Relaxed structures from a DFT study of interstitial H in amorphous Ga-Zn oxide (Ga:Zn = 1:5)

They can include metastable forms and reference structures, such as a clean host or a free molecule. Learned potentials proposed many of the starting structures, and made any amorphous part.

A periodic cell (Ga12O78Zn60), relaxed in r2SCAN:
150
Lattice="12.3414 0 0 0 12.3414 0 0 0 12.3414" pbc="T T T"
Zn 3.619 7.569 0.008
Ga 0.272 11.716 0.213
O 0.893 3.887 0.43
Zn 3.042 10.165 0.395
Zn 2.971 2.919 0.48
O 4.94 3.764 0.692
Zn 6.383 10.924 0.68
Zn 12.031 8.267 0.777
O 4.465 11.48 0.756
O 8.195 2.117 0.983
Zn 9.444 3.578 0.96
Ga 1.58 5.513 0.987
Zn 8.731 8.085 1.093
O 9.578 11.891 1.092
O 0.089 10.148 1.21
O 0.096 0.727 1.414
O 0.144 6.548 1.4
O 2.809 8.594 1.425
O 6.914 9.048 1.35
Ga 6.261 7.306 1.507
O 7.843 6.418 1.76
Zn 0.245 2.766 1.925
O 10.314 8.552 2.048
Zn 10.536 10.488 1.987
Ga 8.362 0.602 2.059
O 2.36 2.468 2.175
Zn 4.583 4.977 2.176
O 6.965 11.811 2.321
O 10.84 3.697 2.359
O 2.627 5.271 2.49
Zn 11.435 5.577 2.687
O 4.946 6.926 2.701
Zn 4.413 11.806 2.698
Zn 1.71 0.8 2.798
Zn 1.037 10.15 2.899
Zn 11.307 0.493 3.124
Zn 6.939 9.964 3.141
Zn 3.694 8.555 3.155
O 2.414 11.526 3.333
O 4.555 1.203 3.513
Zn 8.133 5.58 3.498
O 4.997 10.071 3.549
O 9.396 0.885 3.645
Zn 3.564 2.866 3.626
O 11.539 10.993 3.618
O 8.073 3.67 3.723
O 0.241 1.756 3.769
Zn 9.806 2.938 3.927
O 5.007 4.182 3.905
O 10.009 6.247 3.88
Ga 9.943 8.121 3.866
O 8.455 9.213 4.083
O 2.008 9.069 4.218
Ga 2.203 5.337 4.312
O 0.408 5.851 4.406
Zn 6.49 3.092 4.503
Zn 5.228 6.1 4.618
O 7.054 6.358 4.935
Zn 0.691 7.78 4.914
O 2.328 3.619 5.088
O 3.422 6.439 5.134
O 11.24 8.505 5.094
Zn 2.274 10.87 5.209
Zn 8.957 12.138 5.2
Zn 4.519 0.852 5.314
Zn 0.423 2.855 5.272
O 10.832 3.343 5.53
Zn 10.951 5.397 5.513
Zn 11.314 10.428 5.452
Zn 5.198 10.507 5.454
O 6.993 11.441 5.633
Zn 7.929 9.669 5.88
O 5.95 1.96 5.953
O 5.134 8.808 6.239
O 3.78 11.736 6.275
Zn 3.446 7.906 6.446
O 0.667 11.054 6.361
O 9.657 10.723 6.459
Ga 7.628 6.409 6.659
O 1.515 7.917 6.714
Ga 6.913 0.655 6.799
O 8.706 1.005 6.79
O 9.365 5.836 6.779
Zn 10.125 2.299 7.041
Zn 2.755 3.222 7.021
O 0.943 2.284 7.079
O 7.912 8.241 7.187
Zn 0.517 0.374 7.346
O 11.968 5.296 7.333
Zn 0.681 9.471 7.547
O 6.366 5.467 7.635
Zn 1.323 6.225 7.583
Zn 9.63 8.954 7.809
Zn 5.868 8.404 7.928
Zn 4.241 0.159 8.133
O 11.078 0.802 8.052
O 2.664 4.88 8.063
Zn 12.283 3.528 8.193
Ga 10.286 5.358 8.244
Zn 4.491 5.586 8.209
O 6.182 0.108 8.341
O 3.62 2.031 8.331
O 4.088 7.477 8.343
Zn 9.479 12.015 8.284
O 11.43 8.723 8.438
O 10.191 3.536 8.601
O 1.61 9.775 9.192
O 1.179 0.39 9.27
Zn 6.913 4.584 9.32
O 9.36 10.277 9.278
O 1.351 6.875 9.547
Zn 2.814 8.277 9.538
Zn 2.024 2.109 9.625
O 6.393 8.803 9.683
O 8.022 6.077 9.823
O 10.769 6.221 9.782
Ga 12.035 7.567 9.78
Zn 11.686 0.956 9.906
Zn 4.714 2.583 9.915
O 0.78 3.64 9.933
O 4.918 4.517 9.866
O 3.921 11.615 9.856
O 8.858 0.666 10.002
Ga 2.094 11.292 10.005
Zn 6.973 0.32 10.131
Zn 9.218 2.662 10.136
Zn 2.066 5.115 10.075
Zn 11.001 10.023 10.27
Zn 5.137 10.122 10.413
Zn 8.029 9.631 10.471
O 7.573 3.412 10.657
Zn 6.785 7.242 10.733
Ga 9.375 6.209 11.05
O 5.719 1.408 11.115
O 3.665 9.063 11.116
O 11.441 11.692 11.119
O 3.137 2.052 11.188
O 10.825 2.119 11.222
O 6.802 10.965 11.18
O 11.678 8.536 11.265
Zn 11.779 3.817 11.46
O 8.691 7.934 11.527
Zn 4.12 0.395 11.658
Zn 9.763 0.401 11.728
Zn 4.736 5.084 11.659
O 1.949 11.525 11.838
O 2.776 5.796 11.875
O 10.112 4.867 12.057
Zn 6.622 2.727 12.246
O 5.525 6.835 12.165
